Relaxed surfaces of In2Te5 (C2/c)

Miller indices refer to the conventional cell with roughly a = 16.7 Å, b = 4.4 Å, c = 41.3 Å, beta = 100.1°. A slab's termination, or an adsorbate's site, needn't be the most stable one. Unless it was free, the lattice is the bulk crystal's, which may come from another functional.

A (001) slab (12 In and 30 Te atoms), relaxed in r2SCAN+rVV10:
42
Lattice="4.3332 0 0 -2.1666 8.3196 0 0 0 52.5245" pbc="T T F"
Te 2.124 4.203 7.214
Te 2.031 8.257 7.606
In 2.023 1.661 8.234
Te -0.21 4.818 9.268
In 2.025 8.013 10.474
Te 2.028 1.425 11.102
Te 2.123 5.41 11.344
Te -0.188 3.544 14.032
Te 1.834 7.885 14.419
In -0.344 6.119 14.956
Te 1.74 2.956 16.125
In 1.825 8.109 17.295
Te -0.327 6.343 17.831
Te -0.189 2.365 18.214
Te 2.137 0.49 20.904
Te 2.031 4.472 21.136
In -0.143 6.205 21.76
Te -0.209 1.077 22.982
In 2.024 4.231 24.003
Te -0.137 5.963 24.636
Te 2.14 1.69 25.039
Te 2.193 7.772 27.485
Te 0.137 3.499 27.888
In 2.309 5.232 28.521
Te 2.375 0.066 29.542
In 0.143 3.258 30.764
Te 2.302 4.99 31.388
Te 0.03 0.653 31.621
Te 0.189 7.097 34.31
Te 0.327 3.119 34.694
In 2.508 1.354 35.229
Te 2.593 6.507 36.4
In 0.344 3.343 37.569
Te 2.5 1.577 38.106
Te 0.188 5.918 38.493
Te 2.211 4.052 41.181
Te -2.028 8.038 41.423
In 2.308 1.45 42.05
Te 0.21 4.644 43.257
In -2.023 7.801 44.291
Te 2.302 1.206 44.918
Te 2.209 5.259 45.31

A (001) slab with CO added as an adsorbate (1 C, 24 In, 1 O and 60 Te atoms), relaxed in r2SCAN+rVV10 with the first 42 atoms held:
86
Lattice="2.1666 8.3196 0 -8.6664 0 0 0 0 52.5245" pbc="T T F"
Te -6.542 4.203 5.964
Te -2.209 4.203 5.964
Te -2.302 8.257 6.356
Te 2.031 8.257 6.356
In -6.643 1.661 6.984
In -2.31 1.661 6.984
Te -4.543 4.818 8.018
Te -0.21 4.818 8.018
In -2.308 8.013 9.224
In 2.025 8.013 9.224
Te -6.638 1.425 9.852
Te -2.305 1.425 9.852
Te -6.544 5.41 10.094
Te -2.211 5.41 10.094
Te -4.521 3.544 12.782
Te -0.188 3.544 12.782
Te -2.5 7.885 13.169
Te 1.834 7.885 13.169
In -4.677 6.119 13.706
In -0.344 6.119 13.706
Te -6.927 2.956 14.875
Te -2.593 2.956 14.875
In -2.508 8.109 16.045
In 1.825 8.109 16.045
Te -4.66 6.343 16.581
Te -0.327 6.343 16.581
Te -4.522 2.365 16.964
Te -0.189 2.365 16.964
Te -6.53 0.49 19.654
Te -2.197 0.49 19.654
Te -6.635 4.472 19.886
Te -2.302 4.472 19.886
In -4.476 6.205 20.51
In -0.143 6.205 20.51
Te -4.542 1.077 21.732
Te -0.209 1.077 21.732
In -6.642 4.231 22.753
In -2.309 4.231 22.753
Te -4.47 5.963 23.386
Te -0.137 5.963 23.386
Te -6.527 1.69 23.789
Te -2.193 1.69 23.789
Te -6.479 7.768 26.234
Te -2.146 7.768 26.234
Te -4.205 3.497 26.637
Te 0.128 3.498 26.636
In -6.365 5.228 27.271
In -2.031 5.228 27.271
Te -6.303 0.062 28.291
Te -1.97 0.062 28.29
In -4.194 3.252 29.513
In 0.139 3.252 29.512
Te -6.365 4.986 30.138
Te -2.032 4.986 30.138
Te -4.315 0.646 30.37
Te 0.018 0.646 30.37
Te -4.164 7.095 33.055
Te 0.17 7.094 33.056
Te -4.017 3.118 33.44
Te 0.316 3.117 33.441
In -6.173 1.351 33.976
In -1.84 1.351 33.976
Te -6.089 6.506 35.148
Te -1.756 6.505 35.148
In -4.009 3.341 36.317
In 0.325 3.34 36.317
Te -6.189 1.576 36.852
Te -1.857 1.576 36.852
Te -4.158 5.916 37.238
Te 0.173 5.915 37.239
Te -6.47 4.05 39.931
Te -2.142 4.05 39.929
Te -6.392 8.03 40.156
Te -2.06 8.028 40.179
In -6.387 1.443 40.786
In -2.052 1.442 40.785
Te -4.138 4.634 42.008
Te 0.189 4.638 42.009
In -6.382 7.784 43.023
In -2.047 7.809 43.054
Te -6.399 1.204 43.653
Te -2.04 1.206 43.653
Te -6.483 5.252 44.063
Te -2.143 5.261 44.062
C -4.249 1.976 46.538
O -4.292 3.096 46.664

A (001) slab (24 In and 60 Te atoms), relaxed in HSE06+D4 with the first 42 atoms held:
84
Lattice="2.1666 8.3196 0 -8.6664 0 0 0 0 52.5245" pbc="T T F"
Te -6.542 4.203 5.964
Te -2.209 4.203 5.964
Te -2.302 8.257 6.356
Te 2.031 8.257 6.356
In -6.643 1.661 6.984
In -2.31 1.661 6.984
Te -4.543 4.818 8.018
Te -0.21 4.818 8.018
In -2.308 8.013 9.224
In 2.025 8.013 9.224
Te -6.638 1.425 9.852
Te -2.305 1.425 9.852
Te -6.544 5.41 10.094
Te -2.211 5.41 10.094
Te -4.521 3.544 12.782
Te -0.188 3.544 12.782
Te -2.5 7.885 13.169
Te 1.834 7.885 13.169
In -4.677 6.119 13.706
In -0.344 6.119 13.706
Te -6.927 2.956 14.875
Te -2.593 2.956 14.875
In -2.508 8.109 16.045
In 1.825 8.109 16.045
Te -4.66 6.343 16.581
Te -0.327 6.343 16.581
Te -4.522 2.365 16.964
Te -0.189 2.365 16.964
Te -6.53 0.49 19.654
Te -2.197 0.49 19.654
Te -6.635 4.472 19.886
Te -2.302 4.472 19.886
In -4.476 6.205 20.51
In -0.143 6.205 20.51
Te -4.542 1.077 21.732
Te -0.209 1.077 21.732
In -6.642 4.231 22.753
In -2.309 4.231 22.753
Te -4.47 5.963 23.386
Te -0.137 5.963 23.386
Te -6.527 1.69 23.789
Te -2.193 1.69 23.789
Te -6.438 7.701 25.994
Te -2.105 7.701 25.994
Te -4.136 3.456 26.441
Te 0.198 3.456 26.441
In -6.291 5.181 27.045
In -1.958 5.181 27.045
Te -6.135 0.036 28.019
Te -1.802 0.036 28.019
In -4.117 3.235 29.302
In 0.216 3.235 29.302
Te -6.29 4.963 29.892
Te -1.956 4.963 29.892
Te -4.286 0.62 30.087
Te 0.047 0.62 30.087
Te -4.086 7.096 32.625
Te 0.247 7.096 32.625
Te -3.871 3.124 33.029
Te 0.462 3.124 33.029
In -6.022 1.355 33.481
In -1.689 1.355 33.481
Te -5.878 6.477 34.704
Te -1.545 6.477 34.704
In -3.862 3.272 35.902
In 0.471 3.272 35.902
Te -6.047 1.506 36.355
Te -1.714 1.506 36.355
Te -4.073 5.846 36.773
Te 0.26 5.846 36.773
Te -6.44 3.999 39.292
Te -2.107 3.999 39.292
Te -6.309 7.983 39.52
Te -1.975 7.983 39.52
In -6.301 1.388 40.109
In -1.968 1.388 40.109
Te -3.97 4.605 41.349
Te 0.364 4.605 41.349
In -6.289 7.777 42.375
In -1.955 7.777 42.375
Te -6.298 1.18 42.965
Te -1.965 1.18 42.965
Te -6.446 5.242 43.38
Te -2.113 5.242 43.38

A (001) slab with CO added as an adsorbate (1 C, 24 In, 1 O and 60 Te atoms), relaxed in HSE06+D4 with the first 42 atoms held:
86
Lattice="2.1666 8.3196 0 -8.6664 0 0 0 0 52.5245" pbc="T T F"
Te -6.542 4.203 5.964
Te -2.209 4.203 5.964
Te -2.302 8.257 6.356
Te 2.031 8.257 6.356
In -6.643 1.661 6.984
In -2.31 1.661 6.984
Te -4.543 4.818 8.018
Te -0.21 4.818 8.018
In -2.308 8.013 9.224
In 2.025 8.013 9.224
Te -6.638 1.425 9.852
Te -2.305 1.425 9.852
Te -6.544 5.41 10.094
Te -2.211 5.41 10.094
Te -4.521 3.544 12.782
Te -0.188 3.544 12.782
Te -2.5 7.885 13.169
Te 1.834 7.885 13.169
In -4.677 6.119 13.706
In -0.344 6.119 13.706
Te -6.927 2.956 14.875
Te -2.593 2.956 14.875
In -2.508 8.109 16.045
In 1.825 8.109 16.045
Te -4.66 6.343 16.581
Te -0.327 6.343 16.581
Te -4.522 2.365 16.964
Te -0.189 2.365 16.964
Te -6.53 0.49 19.654
Te -2.197 0.49 19.654
Te -6.635 4.472 19.886
Te -2.302 4.472 19.886
In -4.476 6.205 20.51
In -0.143 6.205 20.51
Te -4.542 1.077 21.732
Te -0.209 1.077 21.732
In -6.642 4.231 22.753
In -2.309 4.231 22.753
Te -4.47 5.963 23.386
Te -0.137 5.963 23.386
Te -6.527 1.69 23.789
Te -2.193 1.69 23.789
Te -6.446 7.73 25.999
Te -2.113 7.73 25.999
Te -4.139 3.486 26.439
Te 0.194 3.486 26.439
In -6.295 5.208 27.044
In -1.961 5.208 27.044
Te -6.152 0.058 28.024
Te -1.819 0.058 28.024
In -4.121 3.262 29.298
In 0.212 3.262 29.297
Te -6.295 4.99 29.891
Te -1.961 4.99 29.891
Te -4.293 0.647 30.085
Te 0.041 0.647 30.085
Te -4.089 7.103 32.598
Te 0.244 7.102 32.597
Te -3.872 3.123 33.02
Te 0.462 3.123 33.02
In -6.021 1.353 33.473
In -1.688 1.353 33.472
Te -5.891 6.48 34.669
Te -1.557 6.478 34.668
In -3.862 3.284 35.89
In 0.47 3.285 35.89
Te -6.048 1.52 36.345
Te -1.715 1.518 36.343
Te -4.086 5.862 36.743
Te 0.246 5.862 36.744
Te -6.45 3.952 39.272
Te -2.116 3.954 39.272
Te -6.316 7.936 39.487
Te -1.981 7.936 39.505
In -6.308 1.342 40.078
In -1.973 1.344 40.081
Te -3.969 4.56 41.333
Te 0.355 4.562 41.326
In -6.293 7.722 42.339
In -1.961 7.744 42.363
Te -6.314 1.138 42.931
Te -1.96 1.136 42.935
Te -6.454 5.194 43.36
Te -2.12 5.206 43.364
C -4.18 1.884 45.845
O -4.236 2.988 46.04
